Relaxed structures from a DFT study of the Σ19 (532)[-111] symmetric tilt grain boundary in bcc Nb

They can include metastable forms and reference structures, such as a clean host or a free molecule. Learned potentials proposed many of the starting structures, and made any amorphous part.

One form of the boundary (Nb48), relaxed in r2SCAN:
{"group": "P2_1", "cell": {"a": 2.861, "b": 25.861, "c": 11.796, "beta": 94.64}, "sites": [["Nb", "2a", 0.002, 0.7056, 0.3184], ["Nb", "2a", 0.0068, 0.0121, 0.2482], ["Nb", "2a", 0.0463, 0.348, 0.9163], ["Nb", "2a", 0.0609, 0.1743, 0.0598], ["Nb", "2a", 0.0847, 0.8634, 0.4831], ["Nb", "2a", 0.1426, 0.507, 0.1383], ["Nb", "2a", 0.156, 0.7254, 0.732], ["Nb", "2a", 0.1707, 0.019, 0.648], ["Nb", "2a", 0.1794, 0.327, 0.2958], ["Nb", "2a", 0.2017, 0.1693, 0.4534], ["Nb", "2a", 0.2075, 0.8933, 0.887], ["Nb", "2a", 0.2596, 0.4623, 0.5451], ["Nb", "2a", 0.2602, 0.0637, 0.0524], ["Nb", "2a", 0.2684, 0.6121, 0.3559], ["Nb", "2a", 0.2954, 0.7385, 0.1099], ["Nb", "2a", 0.3194, 0.3042, 0.7094], ["Nb", "2a", 0.3475, 0.9072, 0.2665], ["Nb", "2a", 0.3747, 0.6185, 0.7527], ["Nb", "2a", 0.3936, 0.4573, 0.939], ["Nb", "2a", 0.3995, 0.0644, 0.4399], ["Nb", "2a", 0.4113, 0.1233, 0.8586], ["Nb", "2a", 0.4149, 0.767, 0.5124], ["Nb", "2a", 0.4506, 0.2838, 0.0888], ["Nb", "2a", 0.4905, 0.926, 0.6771]]}

One form of the boundary (Nb48), relaxed in r2SCAN:
{"group": "P2_1", "cell": {"a": 2.861, "b": 25.861, "c": 11.796, "beta": 94.64}, "sites": [["Nb", "2a", 0.0094, 0.6297, 0.8229], ["Nb", "2a", 0.0495, 0.9875, 0.4112], ["Nb", "2a", 0.0851, 0.4707, 0.9876], ["Nb", "2a", 0.0886, 0.8269, 0.6414], ["Nb", "2a", 0.1003, 0.768, 0.06], ["Nb", "2a", 0.1065, 0.161, 0.5611], ["Nb", "2a", 0.1253, 0.3221, 0.7473], ["Nb", "2a", 0.1524, 0.6109, 0.2334], ["Nb", "2a", 0.1806, 0.0078, 0.7906], ["Nb", "2a", 0.2046, 0.4421, 0.3901], ["Nb", "2a", 0.2319, 0.3157, 0.1441], ["Nb", "2a", 0.2398, 0.7673, 0.4476], ["Nb", "2a", 0.2405, 0.166, 0.955], ["Nb", "2a", 0.2924, 0.5969, 0.6129], ["Nb", "2a", 0.2982, 0.8729, 0.0466], ["Nb", "2a", 0.3207, 0.0306, 0.2042], ["Nb", "2a", 0.3292, 0.7226, 0.852], ["Nb", "2a", 0.344, 0.429, 0.768], ["Nb", "2a", 0.3576, 0.2106, 0.3618], ["Nb", "2a", 0.4152, 0.567, 0.0169], ["Nb", "2a", 0.4391, 0.8779, 0.4402], ["Nb", "2a", 0.4538, 0.0516, 0.5837], ["Nb", "2a", 0.4931, 0.7157, 0.2517], ["Nb", "2a", 0.4979, 0.4092, 0.1816]]}

One form of the boundary (Nb48), relaxed in r2SCAN:
{"group": "P2_1", "cell": {"a": 2.861, "b": 25.891, "c": 11.796, "beta": 94.64}, "sites": [["Nb", "2a", 0.0081, 0.6297, 0.3204], ["Nb", "2a", 0.0339, 0.3219, 0.2451], ["Nb", "2a", 0.0447, 0.987, 0.915], ["Nb", "2a", 0.059, 0.16, 0.0601], ["Nb", "2a", 0.0817, 0.4716, 0.4833], ["Nb", "2a", 0.1064, 0.7675, 0.5583], ["Nb", "2a", 0.1455, 0.8288, 0.1405], ["Nb", "2a", 0.1576, 0.6108, 0.731], ["Nb", "2a", 0.1785, 0.0086, 0.294], ["Nb", "2a", 0.2119, 0.4417, 0.887], ["Nb", "2a", 0.2187, 0.3168, 0.6437], ["Nb", "2a", 0.2365, 0.1658, 0.458], ["Nb", "2a", 0.2402, 0.2713, 0.0487], ["Nb", "2a", 0.297, 0.8735, 0.5491], ["Nb", "2a", 0.2995, 0.5963, 0.1105], ["Nb", "2a", 0.3191, 0.0311, 0.7086], ["Nb", "2a", 0.3213, 0.7233, 0.3521], ["Nb", "2a", 0.3408, 0.428, 0.2646], ["Nb", "2a", 0.406, 0.8781, 0.9413], ["Nb", "2a", 0.4102, 0.2121, 0.8595], ["Nb", "2a", 0.4125, 0.568, 0.5134], ["Nb", "2a", 0.4467, 0.0511, 0.0881], ["Nb", "2a", 0.4583, 0.7155, 0.7522], ["Nb", "2a", 0.493, 0.4101, 0.6765]]}

One form of the boundary (Nb48), relaxed in r2SCAN:
{"group": "P2_1", "cell": {"a": 2.861, "b": 25.86, "c": 11.796, "beta": 94.64}, "sites": [["Nb", "2a", 0.009, 0.765, 0.8229], ["Nb", "2a", 0.0494, 0.4071, 0.411], ["Nb", "2a", 0.0853, 0.924, 0.9878], ["Nb", "2a", 0.0884, 0.5677, 0.6412], ["Nb", "2a", 0.0997, 0.6266, 0.0599], ["Nb", "2a", 0.1067, 0.2336, 0.5611], ["Nb", "2a", 0.1258, 0.0725, 0.7475], ["Nb", "2a", 0.1521, 0.7837, 0.2335], ["Nb", "2a", 0.1806, 0.3868, 0.7904], ["Nb", "2a", 0.2047, 0.9525, 0.3903], ["Nb", "2a", 0.2326, 0.0789, 0.1443], ["Nb", "2a", 0.2394, 0.6273, 0.4474], ["Nb", "2a", 0.241, 0.2287, 0.955], ["Nb", "2a", 0.2923, 0.7976, 0.613], ["Nb", "2a", 0.2976, 0.5217, 0.0463], ["Nb", "2a", 0.3207, 0.364, 0.2041], ["Nb", "2a", 0.3287, 0.672, 0.8519], ["Nb", "2a", 0.3443, 0.9656, 0.7683], ["Nb", "2a", 0.3578, 0.184, 0.3618], ["Nb", "2a", 0.4151, 0.8276, 0.017], ["Nb", "2a", 0.4389, 0.5167, 0.44], ["Nb", "2a", 0.4538, 0.343, 0.5836], ["Nb", "2a", 0.4927, 0.6789, 0.2516], ["Nb", "2a", 0.4982, 0.9854, 0.1818]]}

The cleaved cell (Nb48, net moment 0.5 μB), relaxed in r2SCAN:
48
Lattice="2.8609 0 0 -0.9536 11.757 0 0 0 38.8607" pbc="T T F"
Nb 0.345 9.143 6.601
Nb 1.23 6.749 7.504
Nb 1.217 11.267 7.885
Nb 2.023 4.29 8.421
Nb -0.669 8.86 9.099
Nb 0.166 1.715 9.375
Nb 0.212 6.364 10.098
Nb 0.22 11.07 10.565
Nb 1.118 3.853 10.979
Nb 1.191 8.591 11.733
Nb 2.096 1.408 12.092
Nb 2.097 6.039 12.698
Nb -0.73 10.772 13.281
Nb 0.197 3.513 13.681
Nb 0.236 8.298 14.345
Nb 1.189 1.072 14.876
Nb 1.192 5.71 15.244
Nb 1.172 10.464 16.056
Nb 2.129 3.167 16.359
Nb 2.194 7.995 16.867
Nb 0.093 0.705 17.707
Nb 0.113 5.317 17.8
Nb 0.344 10.08 19.012
Nb 1.555 2.905 19.132
Nb 1.468 7.555 19.288
Nb 0.718 5.172 20.519
Nb 0.706 0.599 20.551
Nb -0.145 7.616 21.716
Nb -0.21 2.918 21.859
Nb 1.625 10.107 22.019
Nb 1.665 5.362 23.152
Nb 1.685 0.693 23.286
Nb 0.73 7.935 24.158
Nb 0.734 3.143 24.532
Nb -0.26 10.39 24.989
Nb -0.249 5.665 25.737
Nb 2.659 0.979 26.057
Nb 1.625 8.222 26.754
Nb 1.699 3.451 27.165
Nb 0.691 10.634 27.784
Nb 0.691 6.013 28.308
Nb 0.752 1.308 28.766
Nb -0.319 8.478 29.422
Nb -0.171 3.789 29.786
Nb 1.613 11.007 30.403
Nb 1.679 6.224 30.935
Nb 1.757 1.683 31.374
Nb 0.837 4.101 32.259

The cleaved cell (Nb48, net moment 0.9 μB), relaxed in r2SCAN:
48
Lattice="2.8609 0 0 -0.9536 11.757 0 0 0 38.8607" pbc="T T F"
Nb 2.274 6.963 6.833
Nb 0.3 4.559 7.707
Nb 0.288 9.087 8.135
Nb 1.104 2.09 8.613
Nb 1.266 6.663 9.323
Nb 1.156 11.285 9.595
Nb 2.154 4.164 10.29
Nb -0.709 8.869 10.816
Nb 0.209 1.669 11.187
Nb 0.26 6.355 11.953
Nb 0.221 11.001 12.33
Nb 1.19 3.814 12.9
Nb 1.199 8.567 13.494
Nb 2.16 1.349 13.914
Nb 2.129 6.021 14.541
Nb -0.706 10.732 15.077
Nb 0.25 3.476 15.546
Nb 0.262 8.284 16.149
Nb 1.229 1.033 16.717
Nb 1.219 5.703 17.079
Nb 1.205 10.436 17.877
Nb 2.173 3.141 18.191
Nb -0.631 7.981 18.688
Nb 0.135 0.676 19.539
Nb 0.138 5.296 19.635
Nb 0.383 10.055 20.845
Nb 1.581 2.882 20.965
Nb 1.494 7.53 21.104
Nb 0.73 0.586 22.386
Nb 0.732 5.143 22.354
Nb -0.126 7.58 23.527
Nb -0.207 2.903 23.706
Nb 1.652 10.083 23.833
Nb 1.693 5.329 25.012
Nb 1.706 0.695 25.11
Nb 0.737 7.911 25.955
Nb 0.747 3.131 26.438
Nb -0.235 10.363 26.76
Nb -0.301 5.654 27.591
Nb 2.636 0.957 27.873
Nb 1.631 8.145 28.549
Nb 1.625 3.421 29.092
Nb 0.731 10.608 29.49
Nb 0.59 5.975 30.187
Nb 0.758 1.236 30.646
Nb -0.3 8.495 31.172
Nb 2.478 3.723 31.532
Nb 1.703 10.77 32.028
